Relaxed structures: Fm-3m NdSe(100) on I-4 ZnIn2Se4(100)

4 cells of NdSe(100) on 1 of ZnIn2Se4(100), with [001] along [010]; the film is strained by −3.1% and −4.2% in the plane and +0.8% along its normal. The learned potential PET-MAD placed the film on the substrate, for up to three pairs of terminations. DFT then relaxed up to 6 Å on each side of the interface, with the rest of the substrate held and the rest of the film rigid, and the same atoms of each slab alone.

The interface (16 In, 16 Nd, 48 Se and 8 Zn atoms), relaxed in r2SCAN+rVV10:
88
Lattice="5.7044 0 0 0 11.5475 0 0 0 50.4" pbc="T T F"
Se 4.326 10.201 7.544
Se 1.536 7.035 7.593
In 0.022 8.534 8.909
Zn 2.514 6.176 9.502
In 3.219 11.057 9.592
Se 1.354 4.264 10.468
Se 4.468 1.53 10.589
Se 4.177 7.357 10.74
Se 1.326 9.952 10.839
Zn 0.011 0.024 12.125
In 2.836 2.9 12.109
In 5.69 5.774 12.112
Se 4.202 10.03 13.339
Se 1.624 7.292 13.46
Se 1.229 1.518 13.612
Se 4.354 4.256 13.734
In 2.852 0 14.963
Zn 2.852 5.774 14.963
In 0 8.661 14.963
Se 1.35 4.256 16.191
Se 4.476 1.518 16.313
Se 4.081 7.292 16.465
Se 1.502 10.03 16.586
Zn 0 0 17.815
In 2.852 2.887 17.815
In 0 5.774 17.815
Se 4.202 10.03 19.043
Se 1.624 7.292 19.165
Se 1.229 1.518 19.317
Se 4.354 4.256 19.438
In 2.852 0 20.667
Zn 2.852 5.774 20.667
In 0 8.661 20.667
Se 1.35 4.256 21.896
Se 4.476 1.518 22.017
Se 4.081 7.292 22.169
Se 1.502 10.03 22.291
Zn 0 0 23.519
In 2.852 2.887 23.519
In 0 5.774 23.519
Se 4.202 10.03 24.748
Se 1.624 7.292 24.869
Se 1.203 1.517 25.025
Se 4.327 4.285 25.137
In 2.786 11.473 26.318
In 5.64 8.579 26.381
Zn 2.877 5.812 26.466
Se 4.318 1.581 27.601
Se 1.19 4.437 27.581
Se 4.177 7.264 28.01
Se 1.456 10.003 28.044
Zn 0.195 0.325 28.813
In 2.657 2.978 29.066
In 0.561 6.181 29.612
Se 4.092 4.516 30.531
Se 1.217 1.454 30.647
Nd 2.434 5.933 32.551
Nd 5.242 3.053 32.789
Se 2.365 8.813 33.071
Nd 2.262 0.197 33.283
Se 5.101 0.188 33.265
Se 5.297 5.936 33.417
Nd 5.223 8.857 33.44
Se 2.375 3.153 33.495
Se 5.22 3.064 36.197
Se 2.379 5.968 36.212
Nd 2.35 8.857 36.175
Se 2.346 0.202 36.284
Nd 5.196 0.153 36.265
Se 5.202 8.839 36.34
Nd 2.367 3.085 36.416
Nd 5.233 5.972 36.369
Nd 2.366 0.184 39.325
Se 5.218 0.184 39.28
Se 2.366 3.071 39.28
Nd 5.219 3.071 39.325
Nd 2.366 5.958 39.325
Se 5.218 5.958 39.28
Se 2.366 8.845 39.28
Nd 5.219 8.845 39.325
Nd 5.217 0.19 42.212
Nd 2.365 3.076 42.212
Nd 5.217 5.963 42.212
Nd 2.365 8.85 42.212
Se 2.365 0.19 42.628
Se 5.217 3.076 42.628
Se 2.365 5.963 42.628
Se 5.217 8.85 42.628

The strained slab of Fm-3m NdSe(100) alone (16 Nd and 16 Se atoms), relaxed in r2SCAN+rVV10:
32
Lattice="5.7044 0 0 0 11.5475 0 0 0 23.04" pbc="T T F"
Se 5.229 0.178 6.671
Se 2.377 3.065 6.671
Se 5.229 5.952 6.671
Se 2.377 8.839 6.671
Nd 2.377 0.178 7.172
Nd 5.229 3.065 7.172
Nd 2.377 5.952 7.172
Nd 5.229 8.839 7.172
Nd 5.229 0.175 9.756
Nd 2.377 3.062 9.756
Nd 5.229 5.948 9.756
Nd 2.377 8.835 9.756
Se 2.377 0.175 10.114
Se 5.229 3.062 10.114
Se 2.377 5.949 10.114
Se 5.229 8.835 10.114
Se 5.231 0.171 13.016
Se 2.379 3.058 13.016
Se 5.231 5.945 13.016
Se 2.379 8.832 13.016
Nd 2.379 0.171 13.061
Nd 5.232 3.057 13.061
Nd 2.379 5.944 13.061
Nd 5.232 8.831 13.061
Nd 5.23 0.176 15.948
Nd 2.378 3.063 15.948
Nd 5.23 5.95 15.948
Nd 2.378 8.837 15.948
Se 2.378 0.176 16.364
Se 5.23 3.063 16.364
Se 2.378 5.95 16.364
Se 5.23 8.837 16.364
